Relaxed structures from a DFT study of Fe on W's site at the 1/2⟨111⟩ edge dislocation in W (Im-3m)

They can include metastable forms and reference structures, such as a clean host or a free molecule. Learned potentials proposed many of the starting structures, and made any amorphous part.

The defect in the dipole's cell (FeW608, net moment 2.5 μB), relaxed in PBEsol with the first 429 atoms held:
609
Lattice="39.8148 0 0 0.4843 31.2347 -2.5757 0 0 7.7272" pbc="T T T"
W 0.711 15.689 -1.291
W 3.355 15.82 -1.294
W 16.659 15.759 -1.286
W 6.01 15.929 -1.294
W 14.012 15.882 -1.284
W 8.679 15.984 -1.291
W 11.351 15.967 -1.287
W 27.293 19.743 -1.307
W 29.903 19.706 -1.28
W 32.508 19.807 -1.268
W 24.691 19.888 -1.308
W 22.074 20.048 -1.298
W 35.114 19.969 -1.275
W 37.748 20.111 -1.284
W 0.592 20.234 -1.29
W 19.429 20.182 -1.291
W 3.272 20.339 -1.292
W 16.762 20.297 -1.286
W 5.967 20.417 -1.292
W 11.377 20.444 -1.288
W 14.076 20.389 -1.286
W 8.672 20.455 -1.29
W 28.317 24.322 -1.302
W 25.301 24.433 -1.316
W 34.634 24.493 -1.264
W 22.467 24.559 -1.307
W 37.432 24.606 -1.277
W 0.388 24.712 -1.285
W 19.688 24.675 -1.297
W 3.152 24.807 -1.289
W 16.925 24.777 -1.291
W 5.909 24.88 -1.291
W 8.663 24.918 -1.29
W 11.415 24.911 -1.289
W 14.168 24.861 -1.289
W 28.538 28.661 -1.29
W 31.413 28.692 -1.287
W 25.661 28.755 -1.287
W 34.294 28.822 -1.287
W 22.781 28.905 -1.29
W 19.92 29.047 -1.291
W 37.164 28.962 -1.287
W 40.011 29.091 -1.287
W 3.028 29.21 -1.289
W 17.08 29.177 -1.29
W 5.849 29.31 -1.29
W 14.257 29.289 -1.29
W 8.653 29.368 -1.291
W 11.45 29.361 -1.29
W 31.744 24.36 -1.244
W 5.374 9.097 -0.057
W 7.901 9.272 -0.063
W 26.541 22.045 -0.076
W 0.574 0.068 -0.001
W 17.627 0.074 -0.002
W 3.426 0.197 -0.001
W 14.772 0.211 -0.003
W 6.273 0.311 -0.003
W 11.928 0.324 0
W 9.102 0.365 -0.002
W 37.372 4.295 -0.003
W 0.37 4.408 -0.006
W 3.21 4.536 -0.01
W 14.991 4.553 0.006
W 6.105 4.687 -0.01
W 12.079 4.715 -0.001
W 9.093 4.819 0
W 37.193 8.722 -0.002
W 39.901 8.827 -0.008
W 2.76 8.949 -0.023
W 10.375 9.293 0.041
W 37.052 13.234 0.002
W 39.701 13.363 0
W 2.523 13.502 -0.004
W 5.157 13.643 -0.005
W 7.801 13.742 -0.004
W 13.098 13.666 0.002
W 10.452 13.753 0
W 34.318 17.644 0.003
W 36.952 17.787 0.001
W 18.472 17.949 0.001
W 39.592 17.923 -0.003
W 2.43 18.047 -0.005
W 5.097 18.148 -0.005
W 15.82 18.071 0.002
W 7.779 18.21 -0.003
W 10.468 18.217 0
W 13.151 18.166 0.002
W 29.042 21.943 -0.008
W 23.981 22.227 -0.038
W 34.084 22.199 0.041
W 36.724 22.337 0.015
W 21.334 22.366 -0.014
W 18.644 22.481 -0.005
W 39.41 22.452 0.003
W 2.308 22.552 -0.002
W 5.031 22.632 -0.004
W 15.933 22.578 -0.001
W 7.758 22.681 -0.003
W 10.486 22.687 -0.001
W 13.212 22.651 0
W 27.516 26.477 0.012
W 30.499 26.459 -0.01
W 24.566 26.638 -0.007
W 33.462 26.607 0.008
W 21.699 26.785 -0.009
W 36.336 26.751 0.008
W 18.875 26.91 -0.005
W 39.164 26.873 0.003
W 2.158 26.983 0
W 16.072 27.02 -0.002
W 4.952 27.076 -0.002
W 7.733 27.134 -0.003
W 10.508 27.145 -0.002
W 13.285 27.104 -0.001
W 33.269 30.965 0
W 36.119 31.087 -0.002
W 38.972 31.217 -0.001
W 12.895 9.13 0.063
W 31.534 22.019 0.076
W 7.845 6.914 1.249
W 36.509 2.071 1.286
W 39.346 2.193 1.285
W 2.385 2.325 1.284
W 13.895 2.44 1.286
W 5.261 2.468 1.286
W 8.141 2.579 1.282
W 11.014 2.568 1.288
W 36.365 6.465 1.286
W 39.13 6.564 1.281
W 2.091 6.674 1.271
W 4.908 6.789 1.259
W 14.248 6.765 1.31
W 11.331 6.902 1.325
W 36.219 10.936 1.29
W 38.894 11.047 1.287
W 1.731 11.175 1.279
W 4.355 11.326 1.27
W 14.775 11.3 1.302
W 6.958 11.479 1.267
W 9.565 11.543 1.288
W 12.173 11.461 1.306
W 36.124 15.464 1.291
W 38.766 15.598 1.287
W 1.592 15.734 1.284
W 14.896 15.844 1.292
W 4.239 15.86 1.281
W 12.24 15.945 1.29
W 6.899 15.955 1.283
W 9.57 15.986 1.287
W 28.16 19.714 1.275
W 30.771 19.728 1.302
W 25.556 19.831 1.266
W 33.374 19.86 1.307
W 22.949 19.998 1.275
W 35.988 20.02 1.298
W 20.313 20.139 1.283
W 38.631 20.154 1.289
W 1.483 20.271 1.284
W 17.653 20.261 1.288
W 4.169 20.369 1.283
W 6.868 20.435 1.285
W 12.278 20.431 1.289
W 14.973 20.361 1.29
W 9.574 20.457 1.287
W 29.625 24.324 1.299
W 26.275 24.381 1.25
W 32.724 24.407 1.321
W 23.402 24.52 1.266
W 35.573 24.531 1.308
W 20.612 24.637 1.277
W 38.357 24.643 1.295
W 1.309 24.746 1.289
W 17.845 24.745 1.283
W 4.072 24.835 1.286
W 15.086 24.836 1.286
W 6.828 24.898 1.285
W 9.58 24.921 1.286
W 12.332 24.899 1.287
W 26.622 28.713 1.289
W 29.496 28.659 1.29
W 32.372 28.73 1.287
W 23.739 28.855 1.287
W 35.253 28.87 1.289
W 20.871 29.001 1.285
W 38.115 29.006 1.289
W 1.141 29.131 1.288
W 18.025 29.135 1.285
W 3.97 29.246 1.286
W 6.786 29.336 1.285
W 12.383 29.343 1.285
W 15.196 29.255 1.286
W 9.586 29.374 1.285
W 3.644 8.994 2.544
W 6.228 9.16 2.504
W 8.746 9.3 2.54
W 27.375 21.99 2.507
W 24.843 22.174 2.525
W 18.579 0.028 2.575
W 1.525 0.112 2.575
W 4.377 0.238 2.574
W 15.724 0.166 2.573
W 7.218 0.338 2.571
W 12.874 0.291 2.574
W 10.042 0.362 2.574
W 35.505 4.226 2.575
W 38.308 4.331 2.572
W 1.313 4.449 2.568
W 4.167 4.583 2.566
W 7.089 4.737 2.574
W 13.058 4.661 2.581
W 10.076 4.81 2.566
W 38.098 8.755 2.572
W 0.982 8.865 2.564
W 13.754 9.07 2.625
W 11.222 9.255 2.642
W 37.936 13.276 2.577
W 0.766 13.408 2.574
W 3.401 13.55 2.571
W 13.976 13.623 2.578
W 6.037 13.683 2.571
W 11.336 13.732 2.577
W 8.685 13.758 2.573
W 32.56 17.559 2.578
W 35.196 17.692 2.578
W 37.831 17.834 2.575
W 19.353 17.905 2.576
W 0.66 17.966 2.572
W 16.705 18.033 2.577
W 3.317 18.084 2.57
W 14.043 18.138 2.578
W 5.99 18.174 2.571
W 8.675 18.219 2.573
W 11.364 18.205 2.576
W 29.852 21.943 2.608
W 32.369 22.081 2.645
W 34.953 22.248 2.605
W 22.222 22.323 2.556
W 19.544 22.444 2.569
W 37.614 22.377 2.585
W 0.498 22.487 2.577
W 16.838 22.548 2.574
W 3.215 22.581 2.572
W 14.12 22.63 2.576
W 5.939 22.653 2.572
W 8.667 22.688 2.573
W 11.395 22.68 2.575
W 28.518 26.434 2.583
W 31.505 26.505 2.575
W 25.536 26.583 2.568
W 22.649 26.739 2.566
W 34.427 26.659 2.583
W 37.282 26.793 2.581
W 19.814 26.871 2.57
W 40.102 26.911 2.577
W 3.09 27.016 2.574
W 17.005 26.986 2.572
W 5.88 27.1 2.573
W 8.658 27.144 2.573
W 11.433 27.137 2.574
W 14.212 27.08 2.574
W 34.218 31.004 2.575
W 37.07 31.13 2.574
W 3.022 6.712 3.841
W 5.87 6.835 3.829
W 5.223 11.382 3.842
W 7.826 11.514 3.846
W 26.424 19.783 3.842
W 23.821 19.945 3.847
W 27.263 24.342 3.824
W 24.346 24.479 3.839
W 21.538 24.598 3.849
W 34.625 1.996 3.863
W 37.454 2.111 3.861
W 0.48 2.236 3.86
W 3.342 2.372 3.86
W 14.856 2.39 3.862
W 6.223 2.512 3.862
W 11.973 2.532 3.86
W 9.099 2.584 3.859
W 37.286 6.497 3.86
W 0.238 6.599 3.854
W 8.96 6.919 3.85
W 12.319 6.864 3.899
W 37.113 10.971 3.865
W 39.78 11.088 3.86
W 2.609 11.222 3.852
W 13.041 11.413 3.883
W 10.437 11.53 3.874
W 34.358 15.382 3.868
W 37.005 15.508 3.865
W 39.646 15.643 3.862
W 2.473 15.778 3.858
W 15.778 15.802 3.867
W 5.124 15.897 3.857
W 13.127 15.916 3.867
W 7.788 15.974 3.86
W 10.46 15.981 3.864
W 29.031 19.7 3.86
W 31.639 19.763 3.882
W 34.242 19.916 3.879
W 21.195 20.095 3.856
W 36.866 20.067 3.87
W 18.542 20.222 3.863
W 39.518 20.195 3.863
W 2.377 20.306 3.859
W 15.868 20.331 3.865
W 5.068 20.395 3.859
W 7.77 20.447 3.861
W 13.178 20.412 3.865
W 10.476 20.453 3.863
W 30.748 24.329 3.899
W 33.686 24.453 3.89
W 36.505 24.568 3.879
W 18.767 24.71 3.857
W 39.28 24.678 3.868
W 2.231 24.778 3.863
W 16.005 24.808 3.861
W 4.99 24.859 3.861
W 7.746 24.911 3.861
W 10.498 24.919 3.862
W 13.25 24.882 3.862
W 27.58 28.676 3.862
W 30.454 28.664 3.868
W 24.7 28.804 3.863
W 33.333 28.774 3.864
W 36.209 28.917 3.865
W 21.824 28.954 3.861
W 39.063 29.049 3.864
W 18.971 29.092 3.86
W 2.086 29.171 3.863
W 16.137 29.217 3.861
W 4.91 29.28 3.861
W 13.319 29.319 3.861
W 7.72 29.356 3.861
W 10.518 29.371 3.861
W 16.676 0.12 5.149
W 5.325 0.277 5.149
W 13.822 0.253 5.149
W 8.161 0.356 5.148
W 36.438 4.259 5.149
W 39.246 4.369 5.146
W 2.259 4.491 5.142
W 5.133 4.634 5.141
W 11.078 4.768 5.137
W 39.001 8.79 5.146
W 1.873 8.905 5.135
W 4.513 9.043 5.108
W 7.064 9.223 5.073
W 1.645 13.455 5.149
W 4.278 13.598 5.146
W 6.918 13.717 5.147
W 38.711 17.879 5.149
W 1.544 18.008 5.147
W 4.206 18.118 5.146
W 6.884 18.195 5.147
W 28.222 21.951 5.107
W 25.703 22.115 5.086
W 23.107 22.277 5.124
W 20.442 22.406 5.141
W 17.742 22.515 5.148
W 4.122 22.608 5.147
W 6.848 22.669 5.148
W 29.501 26.424 5.149
W 23.604 26.691 5.143
W 20.755 26.829 5.144
W 17.939 26.949 5.147
W 6.806 27.119 5.148
W 9.583 27.148 5.149
W 15.141 27.052 5.149
W 39.438 0.025 5.15
W 2.475 0.155 5.151
W 10.984 0.347 5.151
W 14.028 4.606 5.156
W 8.095 4.783 5.159
W 12.057 9.2 5.225
W 9.556 9.3 5.156
W 36.167 13.195 5.154
W 38.819 13.319 5.152
W 14.854 13.577 5.154
W 12.218 13.703 5.154
W 9.568 13.762 5.15
W 33.439 17.599 5.154
W 36.074 17.739 5.153
W 17.589 17.992 5.153
W 14.932 18.106 5.154
W 9.572 18.221 5.15
W 12.259 18.189 5.153
W 30.696 21.97 5.212
W 33.223 22.145 5.207
W 35.836 22.293 5.172
W 38.511 22.415 5.157
W 1.403 22.52 5.151
W 15.027 22.606 5.151
W 9.577 22.69 5.15
W 12.304 22.668 5.151
W 26.515 26.529 5.15
W 32.489 26.555 5.159
W 35.384 26.706 5.16
W 38.225 26.834 5.155
W 1.223 26.947 5.152
W 4.022 27.047 5.15
W 12.358 27.123 5.15
W 32.322 30.931 5.152
W 35.168 31.045 5.15
W 38.021 31.173 5.15
W 35.567 2.032 6.438
W 38.399 2.151 6.436
W 1.431 2.28 6.436
W 15.814 2.339 6.439
W 4.301 2.42 6.437
W 12.933 2.49 6.436
W 7.182 2.55 6.436
W 10.057 2.582 6.439
W 38.208 6.53 6.435
W 1.163 6.636 6.426
W 3.961 6.749 6.413
W 6.849 6.882 6.393
W 38.005 11.008 6.439
W 0.849 11.131 6.433
W 3.483 11.273 6.424
W 6.089 11.435 6.417
W 8.694 11.537 6.429
W 35.241 15.422 6.443
W 37.886 15.553 6.44
W 13.293 6.811 6.466
W 10.273 6.922 6.451
W 13.906 11.357 6.457
W 11.304 11.501 6.455
W 19.299 15.62 -1.288
W 26.237 4.127 0.001
W 29.006 4.102 -0.002
W 31.786 4.125 0.001
W 23.457 4.197 0
W 34.572 4.195 0
W 20.661 4.298 0.002
W 17.843 4.416 0.005
W 23.584 8.638 -0.021
W 26.284 8.575 -0.016
W 29.008 8.553 0.002
W 31.741 8.573 0.001
W 34.472 8.634 0.002
W 20.861 8.728 0.002
W 18.158 8.838 0.008
W 15.492 8.967 0.026
W 26.335 13.047 -0.003
W 29.018 13.015 -0.003
W 31.709 13.045 0.002
W 23.665 13.133 -0.004
W 34.388 13.123 0.003
W 21.01 13.248 -0.004
W 18.366 13.383 -0.001
W 15.732 13.527 0.002
W 26.378 17.538 -0.004
W 29.027 17.479 -0.001
W 31.678 17.524 0.003
W 23.743 17.666 -0.004
W 21.112 17.811 -0.002
W 27.61 30.898 -0.001
W 30.433 30.888 0.001
W 24.773 30.994 0.001
W 21.921 31.125 0
W 25.276 1.929 1.288
W 28.076 1.876 1.289
W 30.873 1.889 1.288
W 22.46 2.031 1.288
W 33.683 1.963 1.288
W 19.626 2.154 1.289
W 16.772 2.291 1.288
W 28.094 6.329 1.288
W 30.846 6.334 1.289
W 22.596 6.44 1.29
W 25.347 6.37 1.288
W 33.602 6.384 1.289
W 19.834 6.535 1.292
W 17.061 6.646 1.3
W 25.418 10.823 1.284
W 28.115 10.786 1.287
W 30.821 10.794 1.289
W 33.525 10.846 1.291
W 22.732 10.909 1.284
W 20.058 11.02 1.286
W 17.404 11.148 1.293
W 25.469 15.324 1.283
W 28.134 15.258 1.286
W 30.806 15.267 1.289
W 33.472 15.344 1.292
W 22.819 15.438 1.283
W 20.179 15.575 1.286
W 17.54 15.713 1.29
W 27.161 4.111 2.576
W 29.933 4.103 2.577
W 32.713 4.144 2.577
W 24.386 4.17 2.575
W 21.598 4.265 2.579
W 18.785 4.375 2.579
W 15.947 4.505 2.582
W 24.484 8.614 2.589
W 27.186 8.563 2.594
W 29.922 8.555 2.576
W 32.653 8.59 2.578
W 21.77 8.695 2.574
W 35.379 8.661 2.577
W 19.058 8.8 2.581
W 16.377 8.921 2.593
W 27.23 13.033 2.573
W 29.916 13.02 2.577
W 24.554 13.098 2.572
W 32.604 13.066 2.579
W 21.895 13.205 2.574
W 35.278 13.157 2.579
W 19.246 13.337 2.573
W 16.609 13.478 2.577
W 27.26 17.509 2.572
W 29.911 17.483 2.576
W 24.621 17.618 2.571
W 21.989 17.764 2.573
W 28.552 30.883 2.576
W 31.377 30.905 2.578
W 25.721 30.954 2.576
W 22.872 31.08 2.577
W 20.017 31.217 2.575
W 26.211 1.906 3.865
W 29.008 1.872 3.864
W 31.808 1.908 3.864
W 23.401 1.993 3.864
W 20.573 2.112 3.864
W 17.726 2.244 3.865
W 29.008 6.327 3.866
W 31.763 6.347 3.865
W 23.528 6.427 3.874
W 26.256 6.363 3.87
W 34.523 6.408 3.864
W 20.757 6.502 3.868
W 17.988 6.608 3.873
W 15.195 6.725 3.884
W 26.31 10.795 3.868
W 29.014 10.781 3.865
W 31.722 10.806 3.865
W 23.636 10.864 3.867
W 34.425 10.873 3.866
W 20.948 10.981 3.862
W 18.286 11.104 3.866
W 15.65 11.246 3.875
W 26.355 15.294 3.86
W 29.025 15.254 3.862
W 31.696 15.286 3.866
W 23.701 15.397 3.858
W 21.059 15.528 3.86
W 18.42 15.667 3.864
W 22.686 8.664 5.15
W 25.444 13.068 5.148
W 22.779 13.168 5.147
W 20.127 13.293 5.149
W 28.143 17.488 5.149
W 25.499 17.576 5.147
W 22.866 17.714 5.147
W 25.312 4.149 5.151
W 28.085 4.102 5.152
W 30.859 4.111 5.152
W 22.528 4.228 5.152
W 33.642 4.168 5.151
W 19.724 4.336 5.155
W 16.898 4.46 5.159
Fe 25.384 8.595 5.151
W 28.088 8.555 5.152
W 30.833 8.562 5.154
W 33.561 8.61 5.153
W 36.286 8.69 5.152
W 19.958 8.763 5.153
W 17.267 8.878 5.164
W 14.618 9.017 5.187
W 28.124 13.022 5.15
W 30.814 13.03 5.153
W 33.497 13.093 5.154
W 17.487 13.43 5.152
W 30.795 17.499 5.153
W 20.233 17.859 5.151
W 26.666 30.922 5.15
W 29.492 30.879 5.152
W 23.823 31.035 5.153
W 20.969 31.171 5.152
W 27.144 1.886 6.44
W 29.94 1.877 6.441
W 32.745 1.933 6.439
W 24.34 1.961 6.44
W 21.517 2.07 6.44
W 18.677 2.198 6.441
W 27.166 6.35 6.431
W 29.927 6.327 6.439
W 24.438 6.4 6.433
W 32.684 6.363 6.441
W 35.442 6.435 6.438
W 21.68 6.471 6.439
W 18.913 6.571 6.446
W 24.525 10.836 6.429
W 27.203 10.779 6.428
W 29.918 10.786 6.439
W 32.625 10.824 6.442
W 21.842 10.941 6.434
W 35.321 10.903 6.442
W 19.172 11.06 6.44
W 16.524 11.195 6.447
W 27.244 15.273 6.436
W 29.915 15.255 6.441
W 32.585 15.312 6.443
W 24.584 15.357 6.434
W 21.938 15.483 6.436
W 16.13 6.685 6.456

The defect in the perfect supercell (FeW215, net moment 2.6 μB), relaxed in PBEsol with the first 40 atoms held:
216
Lattice="21.8559 0 0 10.9279 20.0759 3.8636 0 0 7.7272" pbc="T T T"
W 13.66 0 0
W 14.571 0 2.576
W 14.571 8.923 2.576
W 9.107 13.384 2.576
W 11.839 13.384 2.576
W 14.571 13.384 2.576
W 17.303 13.384 2.576
W 13.66 2.231 3.864
W 13.66 6.692 3.864
W 13.66 11.153 3.864
W 21.856 15.615 3.864
W 24.588 15.615 3.864
W 27.32 15.615 3.864
W 12.749 0 5.152
W 12.749 8.923 5.152
W 10.017 13.384 5.152
W 12.749 13.384 5.152
W 15.481 13.384 5.152
W 18.213 13.384 5.152
W 23.677 17.845 5.152
W 26.409 17.845 5.152
W 11.839 11.153 6.439
W 14.571 11.153 6.439
W 20.035 15.615 6.439
W 22.767 15.615 6.439
W 25.499 15.615 6.439
W 28.231 15.615 6.439
W 13.66 8.923 7.727
W 10.928 13.384 7.727
W 13.66 13.384 7.727
W 16.392 13.384 7.727
W 24.588 17.845 7.727
W 12.749 11.153 9.015
W 15.481 11.153 9.015
W 20.945 15.615 9.015
W 23.677 15.615 9.015
W 26.409 15.615 9.015
W 29.141 15.615 9.015
W 22.767 17.845 10.303
W 25.499 17.845 10.303
W 5.461 0.005 0.001
W 8.193 0.003 0
W 10.927 0.001 0
W 16.394 0.001 0
W 19.127 0.003 0
W 1.828 2.245 1.284
W 4.538 2.249 1.281
W 7.28 2.233 1.288
W 10.014 2.231 1.288
W 12.748 2.232 1.288
W 15.482 2.231 1.288
W 18.218 2.233 1.288
W 20.954 2.237 1.286
W 7.28 6.689 1.288
W 10.015 6.691 1.288
W 12.748 6.691 1.288
W 15.483 6.691 1.288
W 18.218 6.69 1.288
W 0.913 0.005 2.576
W 3.642 0.007 2.576
W 6.369 0.007 2.575
W 9.104 0.002 2.576
W 11.838 0.001 2.576
W 17.305 0.002 2.575
W 20.039 0.004 2.575
W 3.635 4.462 2.563
W 6.364 4.462 2.577
W 9.101 4.461 2.575
W 11.837 4.461 2.576
W 14.572 4.462 2.576
W 17.305 4.461 2.575
W 20.041 4.462 2.576
W 22.782 4.459 2.556
W 6.369 8.917 2.574
W 9.104 8.921 2.577
W 11.838 8.922 2.576
W 17.305 8.921 2.576
W 20.038 8.919 2.575
W 22.769 8.917 2.575
W 25.497 8.916 2.576
W 20.035 13.383 2.576
W 22.767 13.383 2.576
W 25.498 13.382 2.575
W 28.23 13.382 2.576
W 2.732 2.24 3.865
W 5.46 2.235 3.864
W 8.192 2.233 3.865
W 10.925 2.232 3.864
W 16.394 2.232 3.863
W 19.129 2.233 3.863
W 21.86 2.235 3.865
W 5.46 6.688 3.862
W 8.191 6.69 3.865
W 10.926 6.691 3.864
W 16.395 6.691 3.863
W 19.128 6.69 3.863
W 21.86 6.688 3.863
W 24.588 6.683 3.863
W 21.857 11.15 3.863
W 24.588 11.15 3.863
W 8.195 11.152 3.864
W 10.927 11.153 3.864
W 16.393 11.153 3.864
W 19.126 11.152 3.864
W 27.319 11.15 3.863
W 10.929 15.617 3.864
W 13.66 15.616 3.864
W 16.391 15.617 3.864
W 19.123 15.616 3.864
W 30.052 15.616 3.863
W 20.956 4.461 5.15
W 1.823 0.007 5.152
W 4.551 0.006 5.153
W 7.282 0.004 5.153
W 10.015 0.002 5.152
W 15.482 0.001 5.151
W 18.216 0.002 5.151
W 20.951 0.006 5.153
W 4.538 4.463 5.171
W 7.279 4.461 5.151
W 10.015 4.462 5.153
W 12.748 4.461 5.151
W 15.483 4.462 5.152
W 18.219 4.462 5.152
W 23.686 4.461 5.165
W 7.281 8.919 5.152
W 10.015 8.921 5.152
W 15.483 8.922 5.152
W 18.216 8.921 5.151
W 20.951 8.916 5.152
W 23.678 8.916 5.151
W 26.407 8.918 5.152
W 7.285 13.383 5.152
W 20.946 13.383 5.151
W 23.678 13.382 5.151
W 26.409 13.383 5.151
W 10.019 17.848 5.152
W 15.48 17.849 5.152
W 18.212 17.848 5.152
W 20.944 17.847 5.152
W 29.142 17.847 5.152
W 12.75 17.851 5.152
W 3.636 2.249 6.447
W 6.367 2.236 6.442
W 9.102 2.233 6.44
W 11.837 2.231 6.44
W 14.572 2.231 6.439
W 17.305 2.232 6.439
W 20.039 2.233 6.44
W 22.781 2.25 6.449
W 3.636 6.678 6.443
W 6.366 6.686 6.442
W 9.101 6.69 6.44
W 11.838 6.691 6.44
W 14.572 6.691 6.439
W 17.306 6.691 6.439
W 20.04 6.69 6.44
W 22.782 6.674 6.447
W 22.768 11.15 6.439
W 25.498 11.148 6.439
W 6.373 11.151 6.439
W 9.106 11.152 6.439
W 17.304 11.152 6.439
W 20.036 11.151 6.439
W 9.107 15.616 6.439
W 11.839 15.616 6.44
W 14.57 15.617 6.44
W 17.302 15.616 6.44
W 0.003 0.005 7.727
W 2.732 0.01 7.728
Fe 2.732 4.461 7.728
W 5.445 4.461 7.729
W 8.191 4.461 7.729
W 10.925 4.462 7.727
W 13.66 4.461 7.727
W 16.395 4.461 7.728
W 19.129 4.462 7.726
W 21.875 4.462 7.726
W 5.461 8.918 7.728
W 8.193 8.92 7.727
W 10.926 8.921 7.728
W 16.393 8.922 7.727
W 19.127 8.92 7.727
W 21.859 8.918 7.727
W 24.588 8.913 7.727
W 8.195 13.383 7.728
W 19.125 13.383 7.727
W 21.857 13.382 7.727
W 24.588 13.383 7.727
W 27.319 13.382 7.727
W 10.929 17.849 7.728
W 13.66 17.849 7.728
W 16.391 17.849 7.728
W 19.122 17.847 7.727
W 21.855 17.846 7.727
W 27.321 17.846 7.727
W 30.053 17.847 7.728
W 4.539 6.673 9.005
W 20.953 6.686 9.013
W 23.684 6.674 9.008
W 23.678 11.148 9.014
W 26.408 11.15 9.015
W 7.284 11.151 9.015
W 10.016 11.152 9.015
W 18.214 11.152 9.015
W 20.947 11.151 9.015
W 10.018 15.617 9.015
W 12.75 15.617 9.015
W 15.481 15.616 9.015
W 18.213 15.616 9.015
W 11.84 17.849 10.304
W 17.301 17.848 10.303
W 20.034 17.847 10.303
W 28.232 17.847 10.303
W 30.964 17.848 10.303
W 14.57 17.85 10.304
